Relaxed surfaces of LaPdSbO6 (P312)

Miller indices refer to the conventional cell with roughly a = 5.3 Å, c = 5.1 Å. A slab's termination, or an adsorbate's site, needn't be the most stable one. Unless it was free, the lattice is the bulk crystal's, which may come from another functional.

A (2-1-12) slab (6 La, 36 O, 6 Pd and 6 Sb atoms), relaxed in r2SCAN+rVV10:
54
Lattice="7.375 0 0 0 9.0429 0 0 0 27.4029" pbc="T T F"
O 7.252 9.007 7.915
O 1.969 1.582 8.906
O 1.902 7.137 8.905
Pd 0.077 1.445 9.213
Sb 0.081 7.566 9.204
La 3.49 9.006 9.238
O 5.482 7.4 9.401
O 5.405 1.591 9.473
O 4.981 4.535 9.647
O 0 6.016 10.433
O 0.324 0.024 10.499
O 0.062 2.996 10.478
Sb 5.461 3.028 10.821
La 1.918 4.542 10.852
Pd 5.444 6.022 10.865
O 3.516 6.274 11.325
O 3.526 2.857 11.358
O 3.448 0.031 11.566
O 5.705 4.528 12.129
O 5.634 1.756 12.375
O 5.634 7.387 12.392
Pd 3.694 1.548 12.824
Sb 3.701 7.57 12.829
La 7.257 0.046 12.961
O 1.73 1.642 13.188
O 1.737 7.472 13.166
O 1.475 4.543 13.267
O 4.018 0.021 14.136
O 3.756 2.95 14.236
O 3.763 6.163 14.215
La 5.611 4.568 14.442
Sb 1.792 3.049 14.574
Pd 1.799 6.07 14.579
O 7.234 2.865 15.011
O 7.234 6.277 15.028
O 7.163 0.007 15.274
O 2.045 4.553 15.837
O 1.967 7.379 16.045
O 1.977 1.753 16.077
Pd 0.049 1.501 16.537
La 3.575 0.02 16.551
Sb 0.032 7.549 16.582
O 5.169 4.545 16.904
O 5.431 7.517 16.925
O 5.493 1.494 16.97
O 0.512 0.014 17.756
O 0.088 6.113 17.93
O 0.011 2.879 18.002
Sb 5.413 3.044 18.199
La 2.003 4.485 18.165
Pd 5.416 5.966 18.19
O 3.591 2.616 18.498
O 3.524 6.104 18.497
O 5.616 4.485 19.488

A (11-22) slab (6 La, 36 O, 6 Pd and 6 Sb atoms), relaxed in r2SCAN+rVV10:
54
Lattice="7.375 0 0 0 9.0429 0 0 0 25.4404" pbc="T T F"
O 6.159 0.102 7.736
O 5.978 6.276 8.001
O 1.366 0.053 8.144
O 1.51 2.735 8.127
O 5.937 2.838 8.054
Pd 0.068 7.564 8.165
La 3.758 0.03 8.349
Sb 0.042 1.563 8.254
O 1.468 6.281 8.312
La 1.84 4.529 9.684
O 4.275 4.496 9.675
O 4.105 7.384 9.81
O 4.028 1.651 9.887
Sb 5.557 5.984 9.875
Pd 5.524 2.985 9.988
O 7.002 7.417 10.041
O 6.963 1.577 10.154
O 6.804 4.483 10.293
O 2.371 9.013 11.456
O 2.288 6.099 11.65
O 2.178 2.856 11.722
O 5.208 6.227 11.829
Pd 3.684 7.522 11.767
La 7.308 0.002 11.943
Sb 3.606 1.493 11.861
O 4.914 0.014 12.049
O 5.078 2.814 11.951
O 0.579 4.536 13.392
La 5.56 4.523 13.498
O 0.415 7.336 13.489
O 0.285 1.706 13.611
Sb 1.887 6.014 13.58
Pd 1.809 3.001 13.674
O 3.315 7.377 13.718
O 3.205 1.577 13.791
O 3.122 4.492 13.985
O 6.064 9.004 15.148
O 5.905 6.098 15.286
O 5.866 2.896 15.399
Pd 7.344 7.506 15.453
Sb 7.311 1.463 15.566
O 1.389 2.862 15.63
O 1.465 6.173 15.553
La 3.653 0.008 15.757
O 1.218 9.018 15.766
O 4.025 1.76 17.129
La 1.735 4.551 17.091
Sb 5.451 6.085 17.187
Pd 5.425 3.043 17.276
O 4.127 4.574 17.297
O 3.983 7.257 17.313
O 6.89 1.755 17.44
O 6.931 7.359 17.386
O 6.709 4.623 17.704

A (0001) slab (6 La, 36 O, 6 Pd and 6 Sb atoms), relaxed in r2SCAN+rVV10:
54
Lattice="5.2209 0 0 0 9.0429 0 0 0 31.2667" pbc="T T F"
La 0.15 0.282 8.44
O 1.441 2.559 9.239
O 4.079 1.799 9.313
O 4.601 4.538 9.337
O 1.899 6.193 9.326
O 4.517 7.47 9.342
O 2.136 9.009 9.305
Sb 0.239 5.955 10.346
Pd 5.155 3.023 10.438
Pd 2.823 7.525 10.442
Sb 2.538 1.58 10.562
O 3.409 0.111 11.545
O 0.81 1.457 11.482
O 0.808 4.434 11.524
O 1.206 7.276 11.549
O 3.443 3.001 11.556
O 3.874 6.281 11.57
La 2.659 4.744 13.04
La 0.016 8.797 13.052
O 1.928 0.005 14.51
O 4.412 1.577 14.503
O 1.802 2.922 14.505
O 4.108 7.275 14.543
O 4.517 4.498 14.561
O 1.48 6.241 14.55
Sb 2.722 1.495 15.543
Pd 0.11 3.002 15.593
Sb 5.109 6.017 15.723
Pd 2.501 7.523 15.674
O 1.13 1.719 16.717
O 3.723 2.753 16.723
O 3.314 9.02 16.706
O 0.682 4.527 16.757
O 3.419 6.098 16.764
O 0.808 7.444 16.762
La 5.173 0.222 18.227
La 2.595 4.275 18.215
O 3.957 1.76 19.697
O 1.405 2.755 19.717
O 4.423 4.633 19.722
O 4.388 7.522 19.711
O 1.803 8.956 19.743
O 1.801 5.979 19.784
Sb 0.072 6.102 20.704
Pd 5.008 3.004 20.825
Pd 2.677 7.544 20.828
Sb 2.372 1.434 20.921
O 3.23 0.016 21.929
O 0.711 1.671 21.941
O 3.314 2.949 21.925
O 0.474 4.488 21.962
O 3.752 6.32 21.954
O 1.17 7.081 22.028
La 2.46 4.804 22.826

A (2-1-12) slab (9 La, 54 O, 9 Pd and 9 Sb atoms), relaxed in r2SCAN+rVV10 with the first 27 atoms held:
81
Lattice="7.375 0 0 0 9.0429 0 0 0 32.9342" pbc="T T F"
O 3.958 9.038 14.052
O 3.769 2.865 14.241
O 3.775 6.183 14.235
Sb 1.823 3.014 14.623
La 5.51 4.521 14.623
Pd 1.823 6.029 14.623
O 7.251 2.865 15.006
O 7.245 6.183 15.012
O 7.062 9.038 15.195
O 2.11 4.516 15.895
O 1.927 1.662 16.078
O 1.921 7.386 16.084
La 3.662 0 16.467
Pd 7.35 1.507 16.467
Sb 7.35 7.536 16.467
O 5.403 7.386 16.85
O 5.397 1.662 16.856
O 5.214 4.516 17.039
O 0.262 9.038 17.739
O 0.073 2.865 17.928
O 0.079 6.183 17.922
Sb 5.502 3.014 18.311
La 1.814 4.521 18.311
Pd 5.502 6.029 18.311
O 3.555 2.865 18.693
O 3.549 6.183 18.7
O 3.366 9.038 18.882
O 7.161 8.993 7.891
O 1.888 7.156 8.835
O 1.939 1.512 8.855
Pd 0.045 1.425 9.186
Sb 0.068 7.542 9.165
La 3.505 9.008 9.182
O 5.48 7.35 9.407
O 5.393 1.601 9.479
O 5.076 4.516 9.661
O 0.312 0.003 10.451
O 0.078 2.933 10.511
O 0.03 6.036 10.462
Sb 5.476 3.02 10.862
La 1.879 4.502 10.922
Pd 5.473 5.994 10.895
O 3.527 2.858 11.341
O 3.528 6.208 11.32
O 3.367 9.039 11.519
O 5.726 4.502 12.2
O 5.606 1.681 12.355
O 5.613 7.402 12.375
Pd 3.661 1.512 12.78
Sb 3.676 7.535 12.785
La 7.291 0.021 12.858
O 1.707 1.654 13.185
O 1.719 7.4 13.174
O 1.549 4.518 13.325
O 5.775 4.518 19.609
O 5.617 1.654 19.749
O 5.605 7.4 19.76
La 0.033 0.021 20.076
Sb 3.648 7.535 20.149
Pd 3.663 1.512 20.154
O 1.718 1.681 20.579
O 1.711 7.402 20.559
O 1.598 4.502 20.734
O 3.957 9.039 21.415
O 3.797 2.858 21.594
O 3.796 6.208 21.614
La 5.445 4.502 22.012
Pd 1.851 5.994 22.04
Sb 1.848 3.02 22.073
O 7.247 2.933 22.423
O 7.012 0.003 22.483
O 7.294 6.036 22.472
O 2.248 4.516 23.273
O 1.931 1.601 23.456
O 1.844 7.35 23.527
Pd 7.279 1.425 23.748
Sb 7.256 7.542 23.769
La 3.819 9.008 23.752
O 5.385 1.512 24.079
O 5.436 7.156 24.099
O 0.163 8.993 25.043
